Relaxed structures: Fd-3m CoAl2O4(111) on C2/c Nb2O5(100)

2 cells of CoAl2O4(111) on 2 of Nb2O5(100), with [10-1] along [001]; the film is strained by −1.5% and −2.8% in the plane and +1.2% along its normal. The learned potential PET-MAD placed the film on the substrate, for up to three pairs of terminations. DFT then relaxed up to 6 Å on each side of the interface, with the rest of the substrate held and the rest of the film rigid, and the same atoms of each slab alone.

The interface (32 Al, 16 Co, 24 Nb and 124 O atoms), relaxed in r2SCAN+rVV10:
196
Lattice="0 5.5447 0 -9.7361 0 0 0 0 53.76" pbc="T T F"
O -5.008 2.349 7.337
O -0.14 2.349 7.337
O -9.595 5.122 7.341
O -4.726 5.122 7.341
Nb -5.954 0.767 8.139
Nb -1.086 0.767 8.139
O -7.405 2.125 8.123
O -2.537 2.125 8.123
Nb -8.659 3.539 8.138
Nb -3.791 3.539 8.138
O -7.199 4.896 8.12
O -2.331 4.896 8.12
O -5.383 0.87 9.93
O -0.515 0.87 9.93
O -9.223 3.641 9.93
O -4.355 3.641 9.93
O -7.583 0.005 11.266
O -2.716 0.005 11.266
O -7.022 2.777 11.266
O -2.154 2.777 11.266
Nb -6.051 1.32 11.667
Nb -1.183 1.32 11.667
Nb -8.552 4.093 11.668
Nb -3.684 4.093 11.668
O -9.384 2.2 12.473
O -4.516 2.2 12.473
O -5.22 4.972 12.473
O -0.352 4.972 12.473
O -6.95 1.142 13.565
O -2.082 1.142 13.565
O -7.654 3.915 13.565
O -2.786 3.915 13.565
Nb -8.477 2.033 14.38
Nb -3.609 2.033 14.38
Nb -6.127 4.805 14.38
Nb -1.259 4.805 14.38
O -9.46 0.571 14.762
O -4.592 0.571 14.762
O -5.144 3.344 14.762
O -0.276 3.344 14.762
O -7.788 2.5 16.102
O -2.92 2.5 16.102
O -6.816 5.272 16.102
O -1.948 5.272 16.102
O -5.144 1.657 17.441
O -0.276 1.657 17.441
O -9.46 4.429 17.441
O -4.592 4.429 17.441
Nb -6.127 0.195 17.823
Nb -1.259 0.195 17.823
Nb -8.477 2.967 17.823
Nb -3.609 2.967 17.823
O -7.654 1.086 18.639
O -2.786 1.086 18.639
O -6.95 3.858 18.639
O -2.082 3.858 18.639
O -0.345 0.021 19.72
O -9.394 2.811 19.735
O -4.51 2.795 19.738
O -5.215 0.03 19.754
Nb -8.532 0.912 20.507
Nb -3.69 0.932 20.538
Nb -1.173 3.705 20.54
Nb -6.029 3.689 20.592
O -7.024 2.199 20.908
O -2.161 2.257 20.937
O -2.691 5.031 20.937
O -7.582 4.992 20.956
O -9.38 1.36 22.195
O -4.288 1.388 22.332
O -5.313 4.085 22.27
O -0.53 4.156 22.327
O -7.468 3.022 23.429
O -7.064 0.441 23.79
Nb -8.604 1.679 23.862
O -2.218 0.283 24.13
Nb -3.673 1.574 24.087
Nb -1.014 4.374 24.115
Nb -6.067 4.475 24.079
O -2.512 3.036 24.157
O -9.704 2.807 24.947
O -4.614 5.44 24.925
O -9.39 5.455 24.852
O -5.04 2.523 25.038
O -6.932 3.967 25.649
Co -8.678 4.031 26.483
Al -5.966 2.742 26.606
Co -4.293 5.435 26.905
O -5.316 1.381 27.638
O -7.478 2.637 27.682
O -5.233 3.933 27.745
O -2.626 5.437 27.735
O -2.79 2.583 27.828
O -0.312 4.136 27.772
O -7.718 5.34 27.885
Al -1.925 3.993 28.595
Al -6.885 1.225 28.748
Al -2.156 1.216 28.844
Al -4.359 2.66 28.813
Al -6.812 4.007 28.847
Al -9.209 5.197 28.959
O -6.001 2.606 29.747
O -1.108 5.489 29.69
O -8.383 1.06 29.923
O -1.336 2.617 29.885
O -3.463 3.893 29.933
O -6.2 5.415 29.928
O -3.55 1.409 30.002
O -8.302 4.088 30.062
Co -9.322 2.562 30.645
Co -4.419 5.374 30.644
Al -2.75 2.682 31.169
Al -7.6 5.424 31.204
Co -5.975 2.662 31.686
Co -1.115 5.442 31.669
O -6.9 1.139 32.429
O -2.014 1.423 32.435
O -4.193 2.682 32.425
O -2.032 3.911 32.429
O -6.882 4.195 32.435
O -9.061 5.454 32.425
O -9.243 2.678 32.581
O -4.375 5.45 32.581
Al -8.426 1.286 33.543
Al -3.558 1.286 33.544
Al -1.123 2.674 33.545
Al -8.426 4.059 33.544
Al -3.558 4.058 33.543
Al -5.991 5.446 33.545
O -2.74 2.668 34.507
O -7.608 5.44 34.507
O -5.099 1.15 34.654
O -0.215 1.434 34.66
O -7.792 2.664 34.662
O -0.231 3.923 34.654
O -5.083 4.207 34.66
O -2.924 5.436 34.662
Co -6.004 2.679 35.36
Co -1.136 5.451 35.36
Al -9.236 2.672 35.901
Al -4.368 5.444 35.901
Co -2.734 2.666 36.441
Co -7.602 5.439 36.441
O -3.654 1.139 37.143
O -8.505 1.423 37.149
O -0.947 2.682 37.139
O -8.523 3.911 37.143
O -3.637 4.195 37.149
O -5.815 5.454 37.139
O -5.997 2.678 37.295
O -1.129 5.45 37.295
Al -5.181 1.286 38.257
Al -0.312 1.286 38.258
Al -7.614 2.674 38.259
Al -5.18 4.059 38.258
Al -0.313 4.058 38.257
Al -2.746 5.446 38.259
O -9.231 2.668 39.22
O -4.363 5.44 39.22
O -1.853 1.15 39.368
O -6.706 1.434 39.374
O -4.547 2.664 39.376
O -6.721 3.923 39.368
O -1.838 4.207 39.374
O -9.415 5.436 39.376
Co -2.759 2.683 40.123
Co -7.632 5.449 40.086
Al -5.997 2.665 40.572
Al -1.114 5.478 40.643
Co -9.22 2.634 41.13
Co -4.295 5.357 41.153
O -5.298 1.345 41.704
O -7.441 2.66 41.838
O -5.226 3.837 41.81
O -0.323 4.2 41.832
O -0.405 1.157 41.89
O -2.552 5.417 41.917
O -7.664 5.4 42.02
O -2.792 2.733 42.114
Al -6.772 1.255 42.875
Al -4.431 2.448 42.861
Al -1.747 4.027 42.948
Al -6.71 4.008 42.955
Al -9.252 5.477 43.021
Al -1.992 1.244 43.227
O -5.934 2.606 43.869
O -6.032 5.417 43.875
O -1.094 5.392 43.968
O -8.281 1.145 44.141
O -3.603 1.402 44.074
O -1.309 2.703 44.084
O -8.222 4.218 44.269
Co -9.279 2.698 44.514
Al -7.299 5.519 45.141
Co -4.917 0.993 45.324
O -6.347 0.533 46.433

The strained slab of Fd-3m CoAl2O4(111) alone (32 Al, 16 Co and 64 O atoms), relaxed in r2SCAN+rVV10:
112
Lattice="0 5.5447 0 -9.7361 0 0 0 0 34.56" pbc="T T F"
O -7.205 3.286 6.721
Co -8.58 3.844 7.867
Al -6.259 2.729 8.008
Co -4.327 5.448 8.519
O -5.391 1.41 8.894
O -5.309 3.898 9.037
O -0.276 4.133 9.107
O -2.609 5.434 9.106
O -2.794 2.579 9.198
O -7.567 2.645 9.252
O -7.691 5.328 9.273
Al -1.883 3.977 9.938
Al -6.905 1.212 10.181
Al -2.144 1.22 10.225
Al -4.358 2.679 10.156
Al -6.831 4.001 10.29
Al -9.197 5.18 10.312
O -1.096 5.478 11.048
O -5.958 2.594 11.127
O -8.385 1.039 11.328
O -1.335 2.617 11.25
O -3.469 3.896 11.283
O -6.186 5.412 11.315
O -3.554 1.412 11.353
O -8.306 4.093 11.468
Co -9.324 2.555 12.028
Co -4.398 5.377 12.034
Al -2.758 2.685 12.537
Al -7.611 5.42 12.6
Co -1.115 5.437 13.04
Co -5.972 2.656 13.075
O -6.901 1.133 13.807
O -2.015 1.417 13.814
O -4.194 2.676 13.804
O -2.033 3.905 13.807
O -6.883 4.189 13.814
O -9.062 5.449 13.804
O -9.244 2.672 13.96
O -4.376 5.445 13.96
Al -8.428 1.28 14.922
Al -3.559 1.281 14.922
Al -1.125 2.668 14.924
Al -8.427 4.053 14.922
Al -3.56 4.053 14.922
Al -5.993 5.441 14.924
O -2.742 2.662 15.885
O -7.61 5.435 15.885
O -5.1 1.145 16.033
O -0.217 1.429 16.039
O -7.793 2.658 16.041
O -0.232 3.917 16.033
O -5.085 4.201 16.039
O -2.925 5.431 16.041
Co -6.006 2.674 16.739
Co -1.138 5.446 16.739
Al -9.238 2.667 17.28
Al -4.37 5.439 17.28
Co -2.736 2.661 17.82
Co -7.604 5.433 17.82
O -3.656 1.133 18.521
O -8.506 1.417 18.528
O -0.949 2.676 18.518
O -8.524 3.905 18.521
O -3.638 4.189 18.528
O -5.817 5.449 18.518
O -5.999 2.672 18.674
O -1.131 5.445 18.674
Al -5.182 1.28 19.636
Al -0.314 1.281 19.636
Al -7.615 2.668 19.637
Al -5.182 4.053 19.636
Al -0.314 4.053 19.636
Al -2.747 5.441 19.637
O -9.232 2.662 20.599
O -4.364 5.435 20.599
O -1.855 1.145 20.747
O -6.723 3.917 20.747
O -6.707 1.429 20.753
O -4.548 2.658 20.755
O -1.839 4.201 20.753
O -9.416 5.431 20.755
Co -2.76 2.678 21.501
Co -7.633 5.444 21.465
Al -5.998 2.659 21.95
Al -1.116 5.472 22.022
Co -9.221 2.628 22.509
Co -4.297 5.352 22.531
O -5.299 1.339 23.083
O -7.442 2.654 23.217
O -5.227 3.831 23.189
O -0.325 4.195 23.211
O -0.406 1.151 23.268
O -2.553 5.412 23.296
O -7.665 5.395 23.398
O -2.793 2.727 23.492
Al -4.433 2.442 24.239
Al -6.773 1.25 24.253
Al -6.712 4.002 24.334
Al -1.748 4.022 24.326
Al -9.254 5.471 24.399
Al -1.993 1.238 24.605
O -5.935 2.6 25.248
O -6.034 5.411 25.253
O -1.095 5.386 25.347
O -8.282 1.139 25.519
O -3.604 1.397 25.453
O -1.31 2.698 25.462
O -8.223 4.212 25.647
Co -9.28 2.693 25.893
Al -7.3 5.513 26.52
Co -4.918 0.988 26.702
O -6.348 0.527 27.811

The interface (32 Al, 16 Co, 24 Nb and 124 O atoms), relaxed in r2SCAN+rVV10:
196
Lattice="0 5.5447 0 -9.7361 0 0 0 0 53.76" pbc="T T F"
O -5.008 2.349 7.34
O -0.14 2.349 7.34
O -9.595 5.122 7.343
O -4.726 5.122 7.343
Nb -5.954 0.767 8.141
Nb -1.086 0.767 8.141
O -7.405 2.125 8.125
O -2.537 2.125 8.125
Nb -8.659 3.539 8.14
Nb -3.791 3.539 8.14
O -7.199 4.896 8.123
O -2.331 4.896 8.123
O -5.383 0.87 9.932
O -0.515 0.87 9.932
O -9.223 3.641 9.932
O -4.355 3.641 9.932
O -7.583 0.005 11.268
O -2.716 0.005 11.268
O -7.022 2.777 11.268
O -2.154 2.777 11.268
Nb -6.051 1.32 11.669
Nb -1.183 1.32 11.669
Nb -8.552 4.093 11.67
Nb -3.684 4.093 11.67
O -9.384 2.2 12.475
O -4.516 2.2 12.475
O -5.22 4.972 12.475
O -0.352 4.972 12.475
O -6.95 1.142 13.567
O -2.082 1.142 13.567
O -7.654 3.915 13.567
O -2.786 3.915 13.567
Nb -8.477 2.033 14.382
Nb -3.609 2.033 14.382
Nb -6.127 4.805 14.382
Nb -1.259 4.805 14.382
O -9.46 0.571 14.765
O -4.592 0.571 14.765
O -5.144 3.344 14.765
O -0.276 3.344 14.765
O -7.788 2.5 16.104
O -2.92 2.5 16.104
O -6.816 5.272 16.104
O -1.948 5.272 16.104
O -5.144 1.657 17.444
O -0.276 1.657 17.444
O -9.46 4.429 17.444
O -4.592 4.429 17.444
Nb -6.127 0.195 17.826
Nb -1.259 0.195 17.826
Nb -8.477 2.967 17.826
Nb -3.609 2.967 17.826
O -7.654 1.086 18.641
O -2.786 1.086 18.641
O -6.95 3.858 18.641
O -2.082 3.858 18.641
O -0.345 0.021 19.723
O -9.394 2.811 19.737
O -4.51 2.795 19.74
O -5.215 0.03 19.756
Nb -8.532 0.912 20.509
Nb -3.69 0.932 20.54
Nb -1.173 3.705 20.542
Nb -6.029 3.689 20.594
O -7.024 2.198 20.911
O -2.161 2.257 20.939
O -2.691 5.031 20.939
O -7.583 4.992 20.958
O -9.38 1.362 22.196
O -4.288 1.39 22.334
O -5.312 4.086 22.271
O -0.53 4.158 22.329
O -7.469 3.028 23.431
O -7.063 0.448 23.788
Nb -8.604 1.683 23.863
O -2.215 0.289 24.131
Nb -3.672 1.579 24.088
Nb -1.014 4.378 24.116
Nb -6.067 4.481 24.078
O -2.512 3.041 24.159
O -9.704 2.811 24.949
O -4.613 5.444 24.924
O -9.387 5.459 24.853
O -5.04 2.528 25.038
O -6.93 3.977 25.65
Co -8.68 4.037 26.481
Al -5.966 2.75 26.605
Co -4.294 5.443 26.905
O -5.317 1.389 27.638
O -7.479 2.646 27.68
O -5.233 3.941 27.744
O -2.626 5.445 27.733
O -2.791 2.59 27.826
O -0.313 4.144 27.77
O -7.719 5.349 27.884
Al -1.926 4 28.594
Al -6.887 1.233 28.747
Al -2.157 1.224 28.842
Al -4.36 2.668 28.812
Al -6.813 4.015 28.845
Al -9.21 5.205 28.957
O -6.003 2.614 29.746
O -1.109 5.497 29.689
O -8.384 1.068 29.922
O -1.337 2.625 29.884
O -3.464 3.901 29.932
O -6.201 5.423 29.927
O -3.551 1.417 30
O -8.303 4.096 30.06
Co -9.323 2.571 30.644
Co -4.42 5.382 30.643
Al -2.751 2.69 31.168
Al -7.601 5.432 31.203
Co -5.976 2.67 31.685
Co -1.116 5.45 31.667
O -6.901 1.147 32.427
O -2.015 1.431 32.434
O -4.194 2.69 32.424
O -2.033 3.919 32.427
O -6.883 4.203 32.434
O -9.062 5.462 32.424
O -9.244 2.686 32.58
O -4.376 5.458 32.58
Al -8.427 1.294 33.542
Al -3.559 1.294 33.542
Al -1.124 2.682 33.543
Al -8.427 4.067 33.542
Al -3.559 4.066 33.542
Al -5.992 5.454 33.543
O -2.741 2.676 34.505
O -7.609 5.448 34.505
O -5.1 1.158 34.653
O -0.216 1.442 34.659
O -7.793 2.672 34.66
O -0.232 3.931 34.653
O -5.084 4.215 34.659
O -2.925 5.444 34.66
Co -6.005 2.687 35.359
Co -1.137 5.459 35.359
Al -9.238 2.68 35.9
Al -4.37 5.452 35.9
Co -2.735 2.674 36.44
Co -7.603 5.447 36.44
O -3.655 1.147 37.141
O -8.506 1.431 37.148
O -0.948 2.69 37.138
O -8.524 3.919 37.141
O -3.638 4.203 37.148
O -5.816 5.462 37.138
O -5.998 2.686 37.294
O -1.13 5.458 37.294
Al -5.182 1.294 38.256
Al -0.314 1.294 38.256
Al -7.615 2.682 38.257
Al -5.181 4.067 38.256
Al -0.314 4.066 38.256
Al -2.747 5.454 38.257
O -9.232 2.676 39.219
O -4.364 5.448 39.219
O -1.854 1.158 39.367
O -6.707 1.442 39.373
O -4.548 2.672 39.374
O -6.723 3.931 39.367
O -1.839 4.215 39.373
O -9.416 5.444 39.374
Co -2.76 2.691 40.12
Co -7.633 5.457 40.084
Al -5.998 2.673 40.57
Al -1.115 5.485 40.642
Co -9.22 2.642 41.128
Co -4.297 5.365 41.151
O -5.299 1.353 41.703
O -7.441 2.667 41.837
O -5.228 3.844 41.808
O -0.324 4.208 41.831
O -0.406 1.165 41.889
O -2.554 5.426 41.916
O -7.665 5.409 42.018
O -2.793 2.74 42.111
Al -6.773 1.264 42.874
Al -4.433 2.456 42.86
Al -1.748 4.035 42.946
Al -6.712 4.016 42.953
Al -9.253 5.485 43.019
Al -1.993 1.252 43.225
O -5.936 2.614 43.868
O -6.033 5.425 43.871
O -1.095 5.4 43.966
O -8.282 1.152 44.141
O -3.604 1.41 44.073
O -1.31 2.711 44.083
O -8.224 4.226 44.267
Co -9.28 2.706 44.513
Al -7.298 5.525 45.14
Co -4.916 0.997 45.323
O -6.344 0.534 46.431

The strained slab of Fd-3m CoAl2O4(111) alone (32 Al, 16 Co and 64 O atoms), relaxed in r2SCAN+rVV10:
112
Lattice="0 5.5447 0 -9.7361 0 0 0 0 34.56" pbc="T T F"
O -7.207 3.291 6.721
Co -8.582 3.847 7.867
Al -6.259 2.737 8.008
Co -4.328 5.457 8.519
O -5.391 1.418 8.895
O -5.309 3.907 9.037
O -0.277 4.141 9.107
O -2.61 5.443 9.106
O -2.795 2.588 9.198
O -7.567 2.655 9.252
O -7.692 5.338 9.273
Al -1.884 3.986 9.938
Al -6.906 1.22 10.182
Al -2.145 1.229 10.225
Al -4.359 2.688 10.156
Al -6.831 4.011 10.29
Al -9.197 5.189 10.312
O -1.097 5.486 11.047
O -5.96 2.603 11.127
O -8.386 1.048 11.328
O -1.335 2.625 11.25
O -3.47 3.905 11.283
O -6.187 5.421 11.315
O -3.555 1.42 11.353
O -8.307 4.102 11.467
Co -9.325 2.564 12.027
Co -4.399 5.386 12.034
Al -2.759 2.694 12.537
Al -7.612 5.428 12.6
Co -1.116 5.446 13.04
Co -5.973 2.665 13.075
O -6.902 1.142 13.807
O -2.016 1.426 13.814
O -4.195 2.685 13.804
O -2.034 3.914 13.807
O -6.884 4.198 13.814
O -9.063 5.457 13.804
O -9.245 2.681 13.96
O -4.377 5.453 13.96
Al -8.428 1.289 14.922
Al -3.56 1.29 14.922
Al -1.125 2.677 14.924
Al -8.428 4.062 14.922
Al -3.56 4.061 14.922
Al -5.994 5.449 14.924
O -2.742 2.671 15.885
O -7.611 5.444 15.885
O -5.101 1.154 16.033
O -0.217 1.438 16.039
O -7.794 2.667 16.041
O -0.233 3.926 16.033
O -5.085 4.21 16.039
O -2.926 5.439 16.041
Co -6.006 2.682 16.739
Co -1.139 5.455 16.739
Al -9.239 2.675 17.28
Al -4.371 5.448 17.28
Co -2.736 2.67 17.82
Co -7.604 5.442 17.82
O -3.657 1.142 18.521
O -8.507 1.426 18.528
O -0.949 2.685 18.518
O -8.525 3.914 18.521
O -3.639 4.198 18.528
O -5.817 5.457 18.518
O -6 2.681 18.674
O -1.131 5.453 18.674
Al -5.183 1.289 19.636
Al -0.315 1.29 19.636
Al -7.616 2.677 19.637
Al -5.183 4.062 19.636
Al -0.315 4.061 19.636
Al -2.748 5.449 19.637
O -9.233 2.671 20.599
O -4.365 5.444 20.599
O -1.856 1.154 20.747
O -6.724 3.926 20.747
O -6.708 1.438 20.753
O -4.549 2.667 20.755
O -1.84 4.21 20.753
O -9.417 5.439 20.755
Co -2.761 2.687 21.5
Co -7.634 5.453 21.464
Al -5.999 2.668 21.95
Al -1.117 5.481 22.022
Co -9.222 2.637 22.508
Co -4.298 5.361 22.531
O -5.301 1.348 23.083
O -7.442 2.663 23.217
O -5.229 3.84 23.189
O -0.325 4.203 23.211
O -0.407 1.16 23.269
O -2.555 5.421 23.296
O -7.666 5.404 23.398
O -2.795 2.735 23.491
Al -4.434 2.451 24.24
Al -6.774 1.259 24.253
Al -6.713 4.011 24.333
Al -1.749 4.03 24.326
Al -9.255 5.48 24.399
Al -1.994 1.247 24.605
O -5.937 2.609 25.248
O -6.034 5.42 25.251
O -1.097 5.395 25.346
O -8.283 1.147 25.521
O -3.605 1.405 25.453
O -1.311 2.706 25.462
O -8.225 4.221 25.647
Co -9.281 2.701 25.892
Al -7.299 5.52 26.52
Co -4.917 0.992 26.703
O -6.345 0.529 27.811
